Relaxed structures from a DFT study of SiBr3I adsorbed on Si-terminated ZrSi2(021) (axes c < a < b)

They can include metastable forms and reference structures, such as a clean host or a free molecule. Learned potentials proposed many of the starting structures, and made any amorphous part.

A slab (Br3ISi37Zr18), relaxed in rev-vdW-DF2 with the first 30 atoms held:
59
Lattice="9.9472 0 0 -3.7619 9.2084 0 0 0 27.5" pbc="T T F"
Si 2.498 0.55 6
Si 4.559 3.619 6
Si 6.621 6.689 6
Si 7.399 1.712 6.352
Si -0.487 4.781 6.352
Si 1.575 7.851 6.352
Zr 9.669 0.187 7.045
Zr 1.783 3.256 7.045
Zr 3.845 6.326 7.045
Zr 4.782 1.242 7.301
Zr 6.844 4.311 7.301
Zr -1.041 7.381 7.301
Si -0.833 2.787 7.993
Si 1.229 5.856 7.993
Si 3.291 8.926 7.993
Si 2.007 0.879 8.345
Si 4.068 3.949 8.345
Si 6.13 7.018 8.345
Si 5.917 2.707 9.291
Si -1.969 5.777 9.291
Si 0.093 8.846 9.291
Si 8.756 0.8 9.642
Si 0.871 3.869 9.642
Si 2.932 6.939 9.642
Zr 3.141 2.345 10.335
Zr 5.202 5.414 10.335
Zr -2.683 8.484 10.335
Zr 6.14 0.33 10.591
Zr 8.202 3.4 10.591
Zr 0.316 6.469 10.591
Si 0.508 1.886 11.296
Si 2.579 4.956 11.278
Si 4.635 8.016 11.278
Si 5.41 3.056 11.659
Si -2.483 6.113 11.659
Si -0.415 9.188 11.655
Si 7.246 1.823 12.587
Si -0.647 4.881 12.587
Si 1.409 7.963 12.592
Si 2.264 2.95 13.011
Si 4.336 5.996 13.017
Si -3.575 9.066 13.011
Zr 4.575 1.389 13.625
Zr -1.256 7.517 13.625
Zr 6.64 4.448 13.65
Zr 1.676 5.563 13.869
Zr 3.731 8.622 13.869
Zr -0.392 2.49 13.961
Si 1.911 0.943 14.42
Si 3.887 4.074 14.551
Si 5.945 7.139 14.551
Si 6.996 1.946 14.924
Si -0.855 5.065 14.924
Si 1.203 8.101 14.929
I 0.432 1.938 16.847
Br 6.664 2.244 18.349
Br -1.265 5.258 18.347
Si -1.19 3.026 18.613
Br -0.503 2.567 20.687

A slab (Br3ISi37Zr18), relaxed in rev-vdW-DF2 with the first 30 atoms held:
59
Lattice="9.9472 0 0 -3.7619 9.2084 0 0 0 27.5" pbc="T T F"
Si 2.498 0.55 6
Si 4.559 3.619 6
Si 6.621 6.689 6
Si 7.399 1.712 6.352
Si -0.487 4.781 6.352
Si 1.575 7.851 6.352
Zr 9.669 0.187 7.045
Zr 1.783 3.256 7.045
Zr 3.845 6.326 7.045
Zr 4.782 1.242 7.301
Zr 6.844 4.311 7.301
Zr -1.041 7.381 7.301
Si -0.833 2.787 7.993
Si 1.229 5.856 7.993
Si 3.291 8.926 7.993
Si 2.007 0.879 8.345
Si 4.068 3.949 8.345
Si 6.13 7.018 8.345
Si 5.917 2.707 9.291
Si -1.969 5.777 9.291
Si 0.093 8.846 9.291
Si 8.756 0.8 9.642
Si 0.871 3.869 9.642
Si 2.932 6.939 9.642
Zr 3.141 2.345 10.335
Zr 5.202 5.414 10.335
Zr -2.683 8.484 10.335
Zr 6.14 0.33 10.591
Zr 8.202 3.4 10.591
Zr 0.316 6.469 10.591
Si 0.511 1.878 11.278
Si 2.57 4.955 11.296
Si 4.641 8.025 11.278
Si 5.409 3.048 11.654
Si -2.475 6.126 11.659
Si -0.421 9.183 11.659
Si 7.233 1.823 12.592
Si -0.64 4.892 12.587
Si 1.415 7.95 12.587
Si 2.249 2.927 13.012
Si 4.325 6.019 13.01
Si -3.55 9.066 13.017
Zr 4.568 1.378 13.626
Zr 6.637 4.459 13.625
Zr -1.245 7.518 13.65
Zr -0.392 2.483 13.869
Zr 3.738 8.632 13.87
Zr 1.67 5.56 13.961
Si 3.974 4.014 14.42
Si 1.822 1 14.552
Si 5.948 7.143 14.551
Si 7.028 1.961 14.93
Si -0.89 5.014 14.924
Si 1.207 8.134 14.924
I 2.491 5 16.846
Br 0.725 8.291 18.331
Br -1.221 5.232 18.355
Si 0.853 6.063 18.611
Br 1.551 5.634 20.686

A slab (Br3ISi37Zr18), relaxed in rev-vdW-DF2 with the first 30 atoms held:
59
Lattice="9.9472 0 0 -3.7619 9.2084 0 0 0 27.5" pbc="T T F"
Si 2.498 0.55 6
Si 4.559 3.619 6
Si 6.621 6.689 6
Si 7.399 1.712 6.352
Si -0.487 4.781 6.352
Si 1.575 7.851 6.352
Zr 9.669 0.187 7.045
Zr 1.783 3.256 7.045
Zr 3.845 6.326 7.045
Zr 4.782 1.242 7.301
Zr 6.844 4.311 7.301
Zr -1.041 7.381 7.301
Si -0.833 2.787 7.993
Si 1.229 5.856 7.993
Si 3.291 8.926 7.993
Si 2.007 0.879 8.345
Si 4.068 3.949 8.345
Si 6.13 7.018 8.345
Si 5.917 2.707 9.291
Si -1.969 5.777 9.291
Si 0.093 8.846 9.291
Si 8.756 0.8 9.642
Si 0.871 3.869 9.642
Si 2.932 6.939 9.642
Zr 3.141 2.345 10.335
Zr 5.202 5.414 10.335
Zr -2.683 8.484 10.335
Zr 6.14 0.33 10.591
Zr 8.202 3.4 10.591
Zr 0.316 6.469 10.591
Si 0.511 1.882 11.267
Si 2.58 4.956 11.276
Si 4.637 8.013 11.275
Si 5.397 3.076 11.683
Si 7.44 6.123 11.688
Si -0.431 9.193 11.664
Si 7.217 1.842 12.596
Si -0.678 4.903 12.591
Si 1.401 7.966 12.586
Si 2.232 2.923 12.963
Si 4.325 5.993 13.037
Si -3.565 9.118 12.956
Zr 4.556 1.388 13.64
Zr 6.625 4.463 13.746
Zr -1.271 7.537 13.663
Zr 1.66 5.56 13.85
Zr -0.399 2.497 13.866
Zr 3.731 8.633 13.859
Si 1.815 1.017 14.518
Si 3.815 4.009 14.499
Si 5.969 7.235 14.48
Si 7.025 1.934 14.935
Si -0.825 5.027 14.931
Si 1.216 8.094 14.923
I 5.654 4.807 16.854
Br -1.755 7.739 17.601
Si 7.494 5.758 18.368
Br -0.722 4.364 18.533
Br 6.593 6.048 20.381

A slab (Br3ISi37Zr18), relaxed in rev-vdW-DF2 with the first 30 atoms held:
59
Lattice="9.9472 0 0 -3.7619 9.2084 0 0 0 27.5" pbc="T T F"
Si 2.498 0.55 6
Si 4.559 3.619 6
Si 6.621 6.689 6
Si 7.399 1.712 6.352
Si -0.487 4.781 6.352
Si 1.575 7.851 6.352
Zr 9.669 0.187 7.045
Zr 1.783 3.256 7.045
Zr 3.845 6.326 7.045
Zr 4.782 1.242 7.301
Zr 6.844 4.311 7.301
Zr -1.041 7.381 7.301
Si -0.833 2.787 7.993
Si 1.229 5.856 7.993
Si 3.291 8.926 7.993
Si 2.007 0.879 8.345
Si 4.068 3.949 8.345
Si 6.13 7.018 8.345
Si 5.917 2.707 9.291
Si -1.969 5.777 9.291
Si 0.093 8.846 9.291
Si 8.756 0.8 9.642
Si 0.871 3.869 9.642
Si 2.932 6.939 9.642
Zr 3.141 2.345 10.335
Zr 5.202 5.414 10.335
Zr -2.683 8.484 10.335
Zr 6.14 0.33 10.591
Zr 8.202 3.4 10.591
Zr 0.316 6.469 10.591
Si 0.508 1.886 11.296
Si 2.579 4.956 11.278
Si 4.635 8.016 11.278
Si 5.41 3.056 11.659
Si -2.483 6.113 11.659
Si -0.415 9.187 11.655
Si 7.246 1.823 12.587
Si -0.647 4.881 12.587
Si 1.409 7.962 12.592
Si 2.264 2.95 13.011
Si 4.336 5.996 13.017
Si -3.575 9.066 13.011
Zr 4.575 1.389 13.626
Zr -1.256 7.517 13.626
Zr 6.64 4.448 13.65
Zr 1.676 5.563 13.869
Zr 3.732 8.622 13.869
Zr -0.392 2.49 13.96
Si 1.912 0.943 14.419
Si 3.887 4.074 14.551
Si 5.945 7.139 14.551
Si 6.996 1.946 14.924
Si -0.855 5.065 14.924
Si 1.203 8.101 14.929
I 0.433 1.935 16.843
Br 6.664 2.245 18.342
Br -1.262 5.256 18.343
Si -1.19 3.023 18.609
Br -0.507 2.564 20.684

A slab (Br3ISi37Zr18), relaxed in rev-vdW-DF2 with the first 30 atoms held:
59
Lattice="9.9472 0 0 -3.7619 9.2084 0 0 0 27.5" pbc="T T F"
Si 2.498 0.55 6
Si 4.559 3.619 6
Si 6.621 6.689 6
Si 7.399 1.712 6.352
Si -0.487 4.781 6.352
Si 1.575 7.851 6.352
Zr 9.669 0.187 7.045
Zr 1.783 3.256 7.045
Zr 3.845 6.326 7.045
Zr 4.782 1.242 7.301
Zr 6.844 4.311 7.301
Zr -1.041 7.381 7.301
Si -0.833 2.787 7.993
Si 1.229 5.856 7.993
Si 3.291 8.926 7.993
Si 2.007 0.879 8.345
Si 4.068 3.949 8.345
Si 6.13 7.018 8.345
Si 5.917 2.707 9.291
Si -1.969 5.777 9.291
Si 0.093 8.846 9.291
Si 8.756 0.8 9.642
Si 0.871 3.869 9.642
Si 2.932 6.939 9.642
Zr 3.141 2.345 10.335
Zr 5.202 5.414 10.335
Zr -2.683 8.484 10.335
Zr 6.14 0.33 10.591
Zr 8.202 3.4 10.591
Zr 0.316 6.469 10.591
Si 0.512 1.884 11.295
Si 2.577 4.955 11.278
Si 4.634 8.018 11.274
Si 5.406 3.058 11.662
Si -2.484 6.118 11.658
Si -0.429 9.193 11.659
Si 7.246 1.826 12.602
Si -0.652 4.886 12.593
Si 1.397 7.965 12.595
Si 2.258 2.96 13
Si 4.327 6.014 13.008
Si -3.592 9.069 12.993
Zr 4.556 1.39 13.622
Zr 6.629 4.458 13.65
Zr -1.269 7.53 13.635
Zr -0.383 2.49 13.946
Zr 1.669 5.562 13.876
Zr 3.721 8.626 13.862
Si 1.869 0.965 14.404
Si 3.895 4.084 14.507
Si 5.938 7.158 14.543
Si 6.956 1.968 14.932
Si -0.873 5.062 14.922
Si 1.195 8.107 14.934
I -0.473 1.983 17.101
Br 3.382 1.83 17.784
Br 1.757 5.083 17.807
Si 1.524 2.929 18.316
Br 1.143 2.725 20.493
